Relaxed structures from a DFT study of an O vacancy holding one H in amorphous In-Ga-Zn oxide (In:Ga:Zn = 3:2:1)

They can include metastable forms and reference structures, such as a clean host or a free molecule. Learned potentials proposed many of the starting structures, and made any amorphous part.

A periodic cell (Ga24In36O102Zn12), relaxed in r2SCAN:
174
Lattice="13.0278 0 0 0 13.0278 0 0 0 13.0278" pbc="T T T"
O 7.845 5.47 0.101
Zn 0.712 8.55 0.055
Ga 2.745 5.589 0.154
O 8.604 10.227 0.204
In 6.269 11.135 0.16
In 3.668 0.791 0.287
O 8.978 0.905 0.297
O 7.039 2.696 0.262
In 9.878 5.352 0.379
In 12.97 5.375 0.73
O 4.398 6.156 0.732
O 9.785 7.97 0.782
Ga 10.436 9.786 0.841
O 4.043 2.933 0.863
O 11.066 11.509 1.002
Ga 2.826 10.567 1.11
O 5.773 12.928 1.129
In 10.547 2.268 1.224
O 1.128 9.903 1.317
In 7.754 8.446 1.38
Zn 7.418 4.253 1.536
O 1.878 4.71 1.463
O 11.609 4.043 1.618
O 3.537 8.653 1.744
O 0.557 12.669 1.692
In 7.488 1.153 1.784
O 6.421 10.07 1.933
Ga 2.721 3.181 2.13
O 3.172 0.81 2.327
O 1.051 2.407 2.306
O 8.727 2.908 2.37
O 9.231 5.701 2.369
O 12.339 6.619 2.388
In 12.695 10.955 2.443
Ga 4.926 6.071 2.535
O 3.834 11.113 2.578
O 11.181 9.488 2.68
In 10.421 7.413 2.771
Ga 4.936 9.432 2.796
Ga 1.401 0.717 2.871
O 6.086 4.696 2.862
O 5.942 7.62 2.874
O 11.328 1.491 2.965
In 4.875 12.926 3.169
O 8.559 12.892 3.174
O 8.603 8.502 3.329
In 12.516 3.215 3.389
Zn 2.73 7.839 3.44
O 6.238 1.551 3.488
O 3.555 6.117 3.719
Ga 10.252 0.302 3.839
O 3.462 3.164 3.824
In 9.124 4.317 3.903
O 11.373 11.879 4.145
O 1.001 10.887 4.248
Zn 7.738 11.513 4.269
In 5.52 3.331 4.401
In 12.796 6.412 4.414
O 4.04 9.214 4.411
Zn 2.903 11.052 4.411
O 11.074 4.272 4.546
O 0.694 4.544 4.454
In 7.233 7.491 4.532
O 1.193 7.886 4.511
O 0.752 0.832 4.589
O 5.918 11.763 4.66
In 10.686 9.821 4.802
O 11.043 7.691 4.853
Zn 7.801 1.471 4.958
In 2.648 4.671 5.044
O 3.597 12.863 4.982
O 7.56 3.604 5.166
O 8.661 6.107 5.194
O 9.663 1.208 5.325
O 8.994 10.775 5.464
In 12.886 12.141 5.579
In 1.069 9.249 5.995
In 2.182 1.143 6.06
O 6.806 8.918 6.051
O 6.403 1.185 6.247
O 4.463 3.976 6.166
Ga 5.176 12.868 6.153
Ga 11.466 4.277 6.337
O 6.236 6.255 6.286
In 4.779 9.592 6.301
O 12.247 10.229 6.262
Ga 7.721 5.031 6.484
O 12.331 5.936 6.583
O 2.469 6.02 6.618
O 2.771 10.314 6.576
In 10.158 6.898 6.654
O 12.098 2.676 6.894
Zn 10.571 1.396 6.998
Zn 4.4 5.903 7.041
O 1.826 2.914 7.125
O 9.848 4.771 7.093
O 1.068 12.705 7.18
In 8.413 10.107 7.332
O 5.147 11.386 7.348
O 3.831 0.758 7.378
O 10.13 8.867 7.371
Ga 6.653 7.718 7.581
Ga 0.985 6.292 7.669
O 4.739 7.882 7.742
O 0.548 8.154 7.742
Zn 7.168 1.972 7.813
In 3.815 2.977 7.932
O 8.298 6.896 7.884
O 7.404 4.049 7.986
Zn 11.837 9.349 8.095
In 3.074 11.839 8.075
O 11.23 12.936 8.113
O 9.041 1.752 8.211
Ga 0.237 3.069 8.304
O 7.916 11.817 8.46
O 7.034 9.212 8.7
O 0.634 4.863 8.857
O 4.38 4.957 8.882
O 5.624 2.275 9
In 9.348 3.8 9.028
In 0.01 12.673 9.136
O 2.382 7.049 9.301
In 6.071 11.031 9.325
In 9.473 12.915 9.284
O 11.379 3.565 9.435
Ga 3.887 8.211 9.363
O 12.461 10.537 9.421
O 3.964 9.99 9.52
O 0.266 1.796 9.726
In 6.279 4.259 9.737
Ga 8.637 7.003 9.729
O 1.91 12.102 9.72
O 3.105 2.292 9.795
Zn 0.885 8.269 9.826
O 9.859 5.683 9.994
O 4.601 12.413 10.02
Ga 4.566 1.197 10.091
O 12.197 7.48 10.052
Ga 3.402 5.746 10.242
O 6.994 6.301 10.209
In 12.025 5.422 10.335
O 7.919 3.158 10.516
O 9.197 8.436 10.767
O 9.91 1.155 10.915
O 9.79 11.407 10.852
O 4.325 7.278 10.95
In 1.671 2.92 11.117
In 3.009 11.054 11.109
In 11.619 2.442 11.179
Ga 12.713 10.427 11.222
O 1.372 9.523 11.304
Ga 8.595 10.085 11.344
O 6.883 10.807 11.253
Zn 10.926 7.858 11.546
O 2.756 4.708 11.555
O 12.711 12.233 11.576
O 13.004 4.008 11.744
O 5.495 4.671 11.667
O 4.979 1.519 11.84
Ga 8.54 2.31 11.993
Ga 6.623 6.185 12.008
O 11.46 6.148 12.4
In 10.497 12.647 12.41
O 9.99 3.401 12.495
O 11.848 9.337 12.484
O 1.791 1.48 12.565
Ga 5.363 3.145 12.655
O 4.274 10.197 12.714
O 6.507 7.869 12.809
Ga 0.529 0.203 12.949
O 11.915 1.244 12.913
O 1.37 6.806 12.891
In 4.454 8.123 12.896
O 2.527 12.036 12.928

A periodic cell (Ga24HIn36O101Zn12, charge +1), relaxed in r2SCAN:
174
Lattice="13.0278 0 0 0 13.0278 0 0 0 13.0278" pbc="T T T"
O 7.871 5.369 0.115
O 7.017 2.631 0.243
Ga 2.683 5.878 0.156
O 8.556 10.293 0.188
In 3.696 0.706 0.344
O 9.007 0.941 0.31
In 9.882 5.398 0.449
In 12.97 5.274 0.624
H 3.137 9.069 0.623
O 4.238 6.583 0.83
O 9.745 8.058 0.83
O 4.06 2.839 0.916
Zn 0.253 8.225 0.945
Ga 10.386 9.897 0.89
O 10.982 11.632 1.107
O 5.818 12.867 1.143
Ga 2.541 10.514 1.211
In 10.513 2.313 1.25
In 7.683 8.489 1.26
O 5.879 9.704 1.306
O 1.927 4.788 1.408
Zn 7.351 4.18 1.516
O 0.89 9.876 1.576
O 11.606 4.1 1.657
O 0.652 12.658 1.679
In 7.505 1.101 1.791
Ga 2.733 3.298 2.117
O 1.108 2.406 2.237
O 12.366 6.875 2.231
O 3.245 0.579 2.378
O 8.705 2.944 2.381
O 9.259 5.827 2.427
Ga 4.86 6.174 2.553
In 12.567 11.132 2.577
O 5.968 4.709 2.72
O 3.659 10.826 2.665
In 10.35 7.575 2.81
O 11.073 9.609 2.783
Ga 1.491 0.732 2.865
O 11.336 1.488 2.952
O 5.876 7.701 2.957
Ga 5.136 9.618 3.044
In 4.97 12.746 3.171
O 8.558 12.82 3.185
O 8.381 8.826 3.27
In 12.557 3.182 3.382
O 6.241 1.483 3.517
O 3.407 3.04 3.835
Ga 10.21 0.339 3.854
In 9.138 4.367 3.899
O 3.654 5.891 3.883
O 6.065 11.031 3.884
Zn 7.979 11.01 3.887
In 5.475 3.365 4.293
O 0.723 4.631 4.295
In 12.818 6.495 4.319
O 11.366 11.977 4.26
O 0.929 11.019 4.364
O 11.105 4.297 4.497
Zn 2.843 11.019 4.482
O 0.806 0.907 4.573
Zn 2.961 7.444 4.649
In 7.218 7.586 4.562
O 1.164 7.994 4.594
O 4.094 9.031 4.555
O 11.027 7.721 4.836
Zn 7.785 1.455 4.904
In 10.771 9.869 5.003
O 3.861 12.775 5.02
O 7.507 3.662 5.085
In 2.562 4.427 5.207
O 8.646 6.18 5.181
O 9.657 1.339 5.292
O 9.021 10.799 5.466
In 12.844 12.283 5.706
In 2.222 1.182 6.032
O 6.84 8.966 6.122
In 0.996 9.376 6.079
O 4.534 3.977 6.157
O 6.516 1.111 6.294
Ga 11.511 4.343 6.282
O 6.247 6.311 6.28
Ga 5.123 0.016 6.396
Ga 7.664 5.046 6.419
In 4.789 9.637 6.405
O 12.241 10.375 6.443
O 12.389 5.987 6.512
O 2.501 6.16 6.483
O 2.772 10.421 6.511
In 10.152 6.923 6.67
O 12.129 2.738 6.886
O 1.937 3.064 6.913
Zn 10.566 1.454 6.975
O 9.884 4.806 7.047
Zn 4.44 5.901 6.999
O 1.116 12.81 7.226
O 10.18 8.91 7.342
In 8.405 10.138 7.327
O 5.253 11.444 7.308
O 3.776 0.84 7.424
Ga 6.657 7.751 7.628
Ga 1.027 6.381 7.657
O 4.74 7.876 7.731
Zn 7.226 1.985 7.845
O 0.551 8.213 7.782
In 3.823 3.052 7.945
O 7.417 4.073 7.942
O 8.314 6.973 7.907
In 3.039 11.846 8.123
O 11.297 13.014 8.092
O 9.096 1.802 8.235
Zn 11.835 9.311 8.29
Ga 0.034 3.164 8.433
O 7.989 11.851 8.427
O 0.61 4.928 8.82
O 7.012 9.255 8.761
O 4.391 4.997 8.87
O 5.631 2.287 8.984
In 9.347 3.872 8.99
O 3.757 10.036 9.225
In 0.016 12.681 9.22
O 2.349 7.025 9.26
Ga 3.825 8.254 9.312
In 9.53 12.924 9.285
O 11.388 3.629 9.444
In 6.111 11.08 9.384
O 12.486 10.576 9.541
In 6.281 4.251 9.715
O 0.267 1.865 9.786
O 3.126 2.4 9.815
Ga 8.645 7.061 9.75
O 1.939 12.265 9.801
O 4.591 12.456 9.836
O 9.889 5.741 9.925
Zn 0.937 8.276 9.966
Ga 4.538 1.217 10.074
O 12.177 7.593 10.055
O 7.038 6.239 10.191
In 12.011 5.527 10.329
Ga 3.433 5.794 10.253
O 7.944 3.205 10.506
O 9.221 8.5 10.772
O 10.022 11.422 10.836
O 9.927 1.188 10.922
O 4.31 7.358 10.882
In 3.024 11.012 11.054
O 7.262 11.324 11.117
In 11.599 2.506 11.205
In 1.719 2.965 11.189
O 1.44 9.585 11.302
Ga 8.723 10.203 11.298
Ga 12.789 10.409 11.366
O 2.725 4.848 11.61
Zn 10.949 7.944 11.604
O 13.015 4.05 11.746
O 5.47 4.637 11.687
O 12.73 12.242 11.693
O 4.943 1.46 11.837
O 4.859 10.255 11.757
Ga 8.546 2.337 11.988
Ga 6.683 6.074 11.985
O 11.41 6.174 12.383
In 10.533 12.695 12.42
O 1.855 1.4 12.533
O 9.997 3.439 12.513
O 11.797 9.393 12.619
Ga 5.331 3.087 12.655
O 6.632 7.755 12.66
In 4.681 8.438 12.747
O 11.919 1.337 12.948
O 1.17 6.894 12.933
In 6.304 11.248 12.947
Ga 0.47 0.307 12.996
O 2.803 11.838 12.988

A periodic cell (Ga24HIn36O101Zn12, charge +1), relaxed in HSE06:
174
Lattice="13.0278 0 0 0 13.0278 0 0 0 13.0278" pbc="T T T"
O 7.896 5.364 0.122
Ga 2.683 5.868 0.136
O 7.017 2.631 0.234
O 8.587 10.28 0.194
In 3.665 0.717 0.312
O 9.005 0.945 0.341
In 9.897 5.374 0.464
In 12.978 5.27 0.6
H 3.137 9.049 0.639
O 4.219 6.587 0.83
O 9.783 8.044 0.813
O 4.054 2.833 0.883
Ga 10.409 9.884 0.888
Zn 0.279 8.21 0.989
O 10.984 11.621 1.119
O 5.829 12.87 1.131
In 7.726 8.495 1.226
Ga 2.552 10.517 1.188
In 10.496 2.306 1.275
O 5.926 9.691 1.308
O 1.92 4.766 1.364
Zn 7.361 4.191 1.525
O 11.624 4.09 1.624
O 0.903 9.881 1.57
O 0.637 12.665 1.68
In 7.491 1.119 1.786
Ga 2.734 3.292 2.085
O 12.373 6.872 2.246
O 3.235 0.59 2.343
O 1.115 2.407 2.255
O 8.696 2.944 2.396
O 9.315 5.766 2.436
Ga 4.843 6.195 2.552
O 3.687 10.838 2.622
In 12.574 11.124 2.569
O 5.966 4.745 2.714
In 10.343 7.549 2.804
O 11.089 9.594 2.791
Ga 1.488 0.731 2.858
O 11.351 1.533 2.97
O 5.797 7.734 3.024
Ga 5.154 9.636 3.036
In 4.943 12.763 3.14
O 8.417 8.628 3.219
In 12.57 3.234 3.346
O 8.568 12.935 3.258
O 6.215 1.484 3.493
O 3.43 3.084 3.785
Ga 10.262 0.389 3.898
In 9.159 4.345 3.924
O 3.616 5.926 3.859
O 6.07 11.073 3.851
Zn 7.936 11.23 4.027
In 5.47 3.365 4.244
O 0.736 4.659 4.258
In 12.838 6.519 4.32
O 0.947 10.987 4.34
O 11.377 11.986 4.26
O 11.113 4.253 4.519
Zn 2.859 10.978 4.465
O 0.844 0.852 4.573
Zn 2.967 7.495 4.607
In 7.211 7.573 4.551
O 1.165 8.016 4.622
O 4.055 9.123 4.561
O 11.002 7.692 4.841
Zn 7.796 1.449 4.886
In 10.787 9.843 4.974
O 3.868 12.758 4.999
O 7.491 3.638 5.055
In 2.582 4.441 5.167
O 8.599 6.126 5.206
O 9.679 1.355 5.333
O 9.029 10.73 5.464
In 12.896 12.235 5.668
In 2.218 1.158 6.045
O 4.597 3.988 6.122
O 6.823 8.963 6.095
In 1.005 9.362 6.126
O 6.56 1.037 6.292
Ga 11.575 4.362 6.283
O 6.205 6.335 6.262
Ga 5.121 0.002 6.372
Ga 7.534 5.021 6.368
In 4.776 9.633 6.423
O 12.241 10.351 6.41
O 12.472 5.984 6.461
O 2.502 6.141 6.487
O 2.759 10.415 6.556
In 10.091 6.911 6.659
O 2.047 3.067 6.787
O 12.15 2.759 6.941
Zn 10.578 1.473 7.016
Zn 4.415 5.906 7
O 9.992 4.845 7.096
O 1.099 12.798 7.222
In 8.435 10.117 7.344
O 5.258 11.435 7.291
O 3.785 0.816 7.411
O 10.181 8.881 7.358
Ga 1.014 6.357 7.633
Ga 6.645 7.771 7.607
O 4.738 7.893 7.74
Zn 7.23 1.975 7.826
O 0.553 8.191 7.803
In 3.848 3.056 7.897
O 7.427 4.087 7.919
O 8.284 6.998 7.916
In 3.054 11.842 8.134
O 11.294 0.026 8.164
O 9.091 1.82 8.263
Zn 11.84 9.268 8.316
O 8.038 11.837 8.439
Ga 12.931 3.18 8.544
O 6.999 9.286 8.722
O 0.544 4.93 8.823
O 4.408 4.99 8.863
O 5.631 2.301 8.962
In 9.333 3.903 8.978
O 3.761 10.039 9.25
In 0.018 12.67 9.22
O 2.367 7.016 9.266
Ga 3.828 8.26 9.323
In 6.147 11.123 9.343
In 9.538 12.95 9.316
O 11.333 3.625 9.531
O 12.451 10.589 9.539
In 6.29 4.254 9.703
Ga 8.634 7.073 9.748
O 0.24 1.87 9.832
O 3.113 2.406 9.765
O 1.941 12.259 9.792
O 4.613 12.466 9.808
O 9.876 5.758 9.922
Ga 4.526 1.227 10.039
Zn 0.944 8.228 9.993
O 12.167 7.594 10.078
Ga 3.46 5.794 10.246
O 7.045 6.23 10.203
In 11.979 5.542 10.345
O 7.948 3.229 10.506
O 9.208 8.509 10.771
O 4.316 7.361 10.886
O 9.982 11.459 10.867
O 9.906 1.2 10.962
In 3 11 11.053
O 7.213 11.252 11.132
In 1.725 2.965 11.167
In 11.591 2.505 11.271
O 1.421 9.59 11.282
Ga 8.72 10.206 11.313
Ga 12.775 10.412 11.354
O 2.734 4.846 11.588
Zn 10.931 7.942 11.633
O 13.024 4.051 11.737
O 5.487 4.624 11.679
O 12.72 12.241 11.695
O 4.912 1.462 11.809
O 4.79 10.259 11.834
Ga 8.549 2.345 11.987
Ga 6.704 6.049 11.991
O 11.404 6.154 12.387
O 1.829 1.417 12.524
O 9.992 3.428 12.544
In 10.52 12.695 12.452
Ga 5.334 3.072 12.636
O 11.789 9.407 12.605
O 6.626 7.717 12.692
In 4.693 8.42 12.755
O 1.172 6.888 12.94
Ga 0.464 0.298 12.993
O 11.902 1.32 12.976
In 6.263 11.24 12.954
O 2.761 11.857 12.97

A periodic cell (Ga24HIn36O101Zn12, charge +1), relaxed in r2SCAN:
174
Lattice="13.0278 0 0 0 13.0278 0 0 0 13.0278" pbc="T T T"
Ga 2.668 5.731 0.052
In 3.752 0.709 0.308
O 8.921 0.924 0.306
O 7.039 2.756 0.28
O 7.852 5.733 0.276
O 8.497 10.056 0.326
In 9.925 5.341 0.432
In 6.491 10.981 0.564
O 4.198 6.478 0.735
In 12.962 5.426 0.754
O 9.886 7.886 0.799
O 3.976 2.848 0.874
Ga 10.375 9.761 0.925
O 4.623 9.636 1.071
O 10.97 11.514 1.058
O 5.808 12.848 1.244
In 10.476 2.301 1.255
In 7.816 7.949 1.309
O 1.896 4.788 1.391
O 1.295 9.866 1.391
Ga 2.944 10.635 1.357
O 11.62 4.047 1.604
Zn 7.464 4.284 1.555
O 0.614 12.604 1.615
In 7.435 1.181 1.811
Ga 2.68 3.294 2.12
O 1.078 2.366 2.165
O 3.174 0.457 2.297
O 8.7 2.913 2.403
O 9.275 5.654 2.419
O 12.374 6.649 2.418
In 12.69 10.941 2.436
Ga 4.849 6.091 2.459
O 5.936 4.627 2.647
O 6.692 10.364 2.595
O 6.021 7.562 2.656
O 11.174 9.491 2.724
Ga 1.433 0.702 2.822
O 11.312 1.469 2.938
In 10.462 7.383 2.856
Ga 5.134 9.421 2.9
O 3.763 10.891 3.02
O 8.587 8.353 3.266
In 4.908 12.819 3.279
O 8.454 12.961 3.267
In 12.547 3.163 3.354
O 6.166 1.527 3.513
O 3.379 3.013 3.808
O 3.697 5.855 3.838
Ga 10.18 0.336 3.851
In 9.163 4.268 3.973
Zn 7.648 11.282 4.062
O 11.3 11.919 4.14
In 5.447 3.363 4.291
O 0.766 4.547 4.291
O 0.877 10.992 4.272
In 12.943 6.469 4.399
O 0.74 0.908 4.53
O 11.13 4.241 4.534
In 7.156 7.518 4.523
O 4.552 8.697 4.512
O 1.307 7.981 4.591
Zn 2.72 11.324 4.595
Zn 3.093 7.414 4.708
Zn 7.743 1.396 4.922
O 11.096 7.718 4.903
In 10.653 9.858 4.863
O 5.85 11.695 4.911
O 3.615 0.005 5.042
O 7.468 3.641 5.092
In 2.579 4.393 5.212
O 8.621 6.097 5.199
O 9.646 1.358 5.293
O 8.943 10.846 5.418
In 12.751 12.277 5.582
In 0.999 9.394 6.005
In 2.144 1.191 6.066
O 6.948 8.967 6.086
In 4.987 9.876 6.142
O 4.504 3.94 6.151
O 6.209 6.318 6.208
O 6.424 1.221 6.301
Ga 11.575 4.344 6.305
O 12.194 10.338 6.31
Ga 5.162 12.963 6.282
Ga 7.58 5.032 6.404
O 2.841 10.399 6.407
O 12.543 5.935 6.493
O 2.536 6.144 6.466
In 10.063 6.937 6.625
O 12.15 2.714 6.891
Zn 10.547 1.495 6.971
O 1.897 3.043 7.009
Zn 4.452 5.893 6.989
O 9.995 4.858 7.105
O 1.032 12.741 7.138
O 10.085 8.923 7.312
In 8.385 10.206 7.324
O 3.778 0.782 7.458
O 5.142 11.467 7.481
Ga 1.053 6.372 7.633
Ga 6.638 7.809 7.591
O 4.744 7.952 7.617
O 0.543 8.248 7.745
Zn 7.213 2 7.836
In 3.861 2.944 7.939
O 8.253 6.945 7.899
O 7.42 4.092 7.95
O 11.188 13.003 8.049
Zn 11.78 9.375 8.103
In 3.077 11.827 8.101
O 9.077 1.82 8.244
Ga 0.137 3.151 8.387
O 7.88 11.872 8.529
O 0.671 4.924 8.836
O 4.387 4.924 8.806
O 7.013 9.284 8.751
O 5.653 2.259 9.035
In 9.369 3.884 8.988
In 12.979 12.721 9.088
O 2.345 7.054 9.214
Ga 3.882 8.212 9.214
In 9.475 12.939 9.296
O 11.418 3.607 9.432
O 12.18 10.679 9.414
O 3.85 9.99 9.473
In 6.053 11.059 9.456
O 0.271 1.811 9.726
In 6.277 4.243 9.739
Ga 8.66 7.023 9.722
O 1.811 12.063 9.675
O 3.132 2.322 9.826
Zn 0.846 8.277 9.805
O 9.899 5.716 9.972
Ga 4.568 1.189 10.132
Ga 3.375 5.726 10.132
O 12.139 7.543 10.058
O 4.52 12.405 10.052
O 7.075 6.207 10.204
In 12.061 5.476 10.337
O 7.947 3.207 10.509
O 4.456 7.178 10.672
O 9.155 8.425 10.829
O 9.914 1.164 10.932
O 9.585 11.417 10.96
In 2.843 10.977 11.061
In 11.586 2.49 11.191
In 1.7 2.869 11.176
O 1.131 9.604 11.223
Ga 12.481 10.474 11.187
Ga 8.445 10.024 11.427
O 2.759 4.748 11.512
O 6.678 10.672 11.481
Zn 10.902 7.86 11.62
O 12.594 12.268 11.616
O 0.009 3.978 11.744
O 5.52 4.676 11.729
O 5.026 1.524 11.87
Ga 8.508 2.316 11.985
Ga 6.668 6.157 11.969
H 3.206 9.216 12.007
O 1.849 1.219 12.443
O 11.465 6.112 12.377
In 10.417 12.653 12.448
O 9.939 3.427 12.512
O 11.773 9.388 12.541
O 6.543 7.891 12.644
In 4.526 8.21 12.552
Ga 5.333 3.151 12.71
O 1.245 6.864 12.792
O 11.839 1.314 12.946
O 3.215 11.736 12.935
Ga 0.363 0.296 12.967
Zn 0.743 8.669 13.026

A periodic cell (Ga24HIn36O101Zn12, charge +1), relaxed in HSE06:
174
Lattice="13.0278 0 0 0 13.0278 0 0 0 13.0278" pbc="T T T"
Ga 2.656 5.725 0.031
In 3.725 0.71 0.279
O 8.93 0.924 0.339
O 7.025 2.719 0.271
O 7.873 5.709 0.304
O 8.494 10.069 0.329
In 9.931 5.316 0.481
In 6.491 10.982 0.556
O 4.175 6.482 0.725
O 3.966 2.836 0.845
In 12.96 5.446 0.787
O 9.877 7.91 0.823
Ga 10.377 9.767 0.938
O 4.642 9.641 1.05
O 10.975 11.508 1.069
O 5.829 12.837 1.243
In 10.461 2.289 1.291
In 7.814 7.976 1.321
Ga 2.962 10.632 1.324
O 1.884 4.766 1.351
O 1.313 9.87 1.375
Zn 7.444 4.252 1.548
O 11.631 4.035 1.597
O 0.616 12.595 1.609
In 7.441 1.164 1.818
Ga 2.678 3.289 2.095
O 1.082 2.359 2.174
O 3.18 0.453 2.266
O 8.69 2.921 2.408
Ga 4.843 6.103 2.444
O 12.362 6.655 2.436
In 12.711 10.924 2.427
O 9.322 5.652 2.452
O 5.925 4.638 2.631
O 6.711 10.344 2.574
O 6.011 7.568 2.674
O 11.183 9.499 2.742
Ga 1.443 0.694 2.806
In 10.462 7.398 2.871
Ga 5.14 9.435 2.889
O 11.305 1.489 2.97
O 3.775 10.904 2.981
In 12.557 3.179 3.341
O 8.576 8.327 3.265
In 4.902 12.826 3.261
O 8.465 12.976 3.292
O 6.163 1.519 3.5
O 3.407 3.037 3.763
O 3.678 5.875 3.805
Ga 10.196 0.335 3.883
In 9.177 4.265 3.981
Zn 7.654 11.276 4.053
In 5.452 3.359 4.247
O 0.788 4.564 4.23
O 0.894 10.963 4.248
O 11.312 11.919 4.162
In 12.969 6.478 4.391
O 0.778 0.861 4.516
In 7.16 7.517 4.524
O 4.516 8.746 4.497
O 11.128 4.182 4.559
O 1.305 7.996 4.605
Zn 2.739 11.292 4.576
Zn 3.092 7.424 4.684
Zn 7.748 1.369 4.917
O 11.069 7.713 4.92
In 10.678 9.859 4.876
O 5.85 11.691 4.883
O 3.627 13.015 5.025
O 7.468 3.63 5.061
In 2.601 4.39 5.174
O 8.596 6.07 5.224
O 9.649 1.329 5.328
O 8.949 10.809 5.409
In 12.807 12.248 5.543
In 1.019 9.376 6.038
In 2.164 1.167 6.05
O 4.591 3.97 6.112
O 6.941 8.968 6.07
In 4.99 9.873 6.136
O 6.197 6.351 6.19
O 6.455 1.178 6.311
Ga 11.613 4.37 6.306
O 12.224 10.33 6.302
Ga 5.171 12.946 6.263
Ga 7.485 5.008 6.359
O 12.625 5.918 6.437
O 2.838 10.404 6.414
O 2.547 6.132 6.455
In 10.004 6.953 6.629
O 2.045 3.055 6.821
Zn 10.538 1.497 7.001
O 12.143 2.742 6.953
Zn 4.447 5.895 6.976
O 1.017 12.754 7.128
O 10.09 4.924 7.166
O 10.079 8.934 7.319
In 8.39 10.221 7.321
O 3.797 0.759 7.444
O 5.155 11.451 7.463
Ga 1.061 6.343 7.62
Ga 6.634 7.835 7.586
O 4.748 7.964 7.622
Zn 7.214 2.001 7.837
O 0.54 8.226 7.754
In 3.885 2.952 7.878
O 7.425 4.117 7.936
O 8.235 6.984 7.928
O 11.176 0.006 8.122
Zn 11.779 9.39 8.096
In 3.104 11.83 8.103
O 9.072 1.85 8.275
Ga 12.945 3.175 8.541
O 7.911 11.874 8.547
O 7.004 9.323 8.723
O 0.593 4.912 8.835
O 4.403 4.921 8.797
O 5.643 2.283 9.019
In 9.34 3.927 8.989
In 12.985 12.715 9.076
O 2.348 7.032 9.203
Ga 3.873 8.214 9.208
In 9.47 12.969 9.332
O 12.194 10.679 9.416
In 6.073 11.084 9.448
O 11.342 3.609 9.534
O 3.827 9.988 9.475
In 6.279 4.251 9.734
Ga 8.649 7.04 9.743
O 1.817 12.068 9.656
O 0.216 1.803 9.777
O 3.102 2.328 9.764
Zn 0.84 8.253 9.803
O 9.886 5.736 9.995
O 4.532 12.414 10.006
Ga 4.54 1.2 10.085
Ga 3.399 5.724 10.12
O 12.142 7.536 10.114
O 7.081 6.198 10.233
In 12.032 5.493 10.389
O 7.943 3.23 10.52
O 4.449 7.188 10.663
O 9.145 8.443 10.841
O 9.888 1.176 10.976
In 2.822 10.965 11.042
O 9.587 11.441 10.983
In 1.699 2.868 11.149
O 1.128 9.605 11.213
Ga 12.477 10.476 11.19
In 11.564 2.494 11.278
Ga 8.453 10.045 11.436
O 2.756 4.75 11.488
O 6.686 10.681 11.477
O 12.586 12.262 11.633
O 0.01 3.973 11.723
O 5.532 4.662 11.733
Zn 10.885 7.862 11.656
O 4.977 1.519 11.833
Ga 8.507 2.318 11.992
Ga 6.696 6.124 11.997
H 3.196 9.188 12.024
O 1.827 1.23 12.431
O 11.445 6.103 12.423
In 4.538 8.197 12.547
O 11.77 9.397 12.544
In 10.409 12.652 12.477
O 9.927 3.417 12.555
Ga 5.327 3.125 12.689
O 6.542 7.852 12.676
O 1.23 6.857 12.81
O 3.216 11.734 12.899
Ga 0.356 0.291 12.967
O 11.824 1.295 12.985
Zn 0.752 8.673 13.013
